Relaxed crystal structures

YPaRh2 (P21/m), relaxed in r2SCAN:
{"group": "P2_1/m", "cell": {"a": 6, "b": 3.954, "c": 7.615, "beta": 108.69}, "sites": [["Y", "2e", 0.2255, 0.25, 0.4353], ["Pa", "2e", 0.2176, 0.25, 0.9264], ["Rh", "2e", 0.68, 0.25, 0.2647], ["Rh", "2e", 0.7051, 0.25, 0.8263]]}

PaMgPt2 (Fm-3m), relaxed in r2SCAN:
{"group": "Fm-3m", "cell": {"a": 6.773}, "sites": [["Pa", "4a", 0, 0, 0], ["Mg", "4b", 0.5, 0.5, 0.5], ["Pt", "8c", 0.25, 0.25, 0.25]]}

YPaTc2 (Fm-3m), relaxed in r2SCAN:
{"group": "Fm-3m", "cell": {"a": 6.83}, "sites": [["Y", "4a", 0, 0, 0], ["Pa", "4b", 0.5, 0.5, 0.5], ["Tc", "8c", 0.25, 0.25, 0.25]]}

PaTc2Al (Fm-3m), relaxed in r2SCAN:
{"group": "Fm-3m", "cell": {"a": 6.48}, "sites": [["Pa", "4a", 0, 0, 0], ["Tc", "8c", 0.25, 0.25, 0.25], ["Al", "4b", 0.5, 0.5, 0.5]]}

LuPaTc2 (Fm-3m), relaxed in r2SCAN:
{"group": "Fm-3m", "cell": {"a": 6.755}, "sites": [["Lu", "4a", 0, 0, 0], ["Pa", "4b", 0.5, 0.5, 0.5], ["Tc", "8c", 0.25, 0.25, 0.25]]}

PaScTc2 (Fm-3m), relaxed in r2SCAN:
{"group": "Fm-3m", "cell": {"a": 6.647}, "sites": [["Pa", "4a", 0, 0, 0], ["Sc", "4b", 0.5, 0.5, 0.5], ["Tc", "8c", 0.25, 0.25, 0.25]]}

PaHfTc2 (Fm-3m), relaxed in r2SCAN:
{"group": "Fm-3m", "cell": {"a": 6.689}, "sites": [["Pa", "4a", 0, 0, 0], ["Hf", "4b", 0.5, 0.5, 0.5], ["Tc", "8c", 0.25, 0.25, 0.25]]}

PaTc2Ga (Fm-3m), relaxed in r2SCAN:
{"group": "Fm-3m", "cell": {"a": 6.477}, "sites": [["Pa", "4a", 0, 0, 0], ["Tc", "8c", 0.25, 0.25, 0.25], ["Ga", "4b", 0.5, 0.5, 0.5]]}

PaRu2In (Fm-3m), relaxed in r2SCAN:
{"group": "Fm-3m", "cell": {"a": 6.651}, "sites": [["Pa", "4a", 0, 0, 0], ["Ru", "8c", 0.25, 0.25, 0.25], ["In", "4b", 0.5, 0.5, 0.5]]}

PaTc2Sn (Fm-3m), relaxed in r2SCAN:
{"group": "Fm-3m", "cell": {"a": 6.672}, "sites": [["Pa", "4a", 0, 0, 0], ["Tc", "8c", 0.25, 0.25, 0.25], ["Sn", "4b", 0.5, 0.5, 0.5]]}
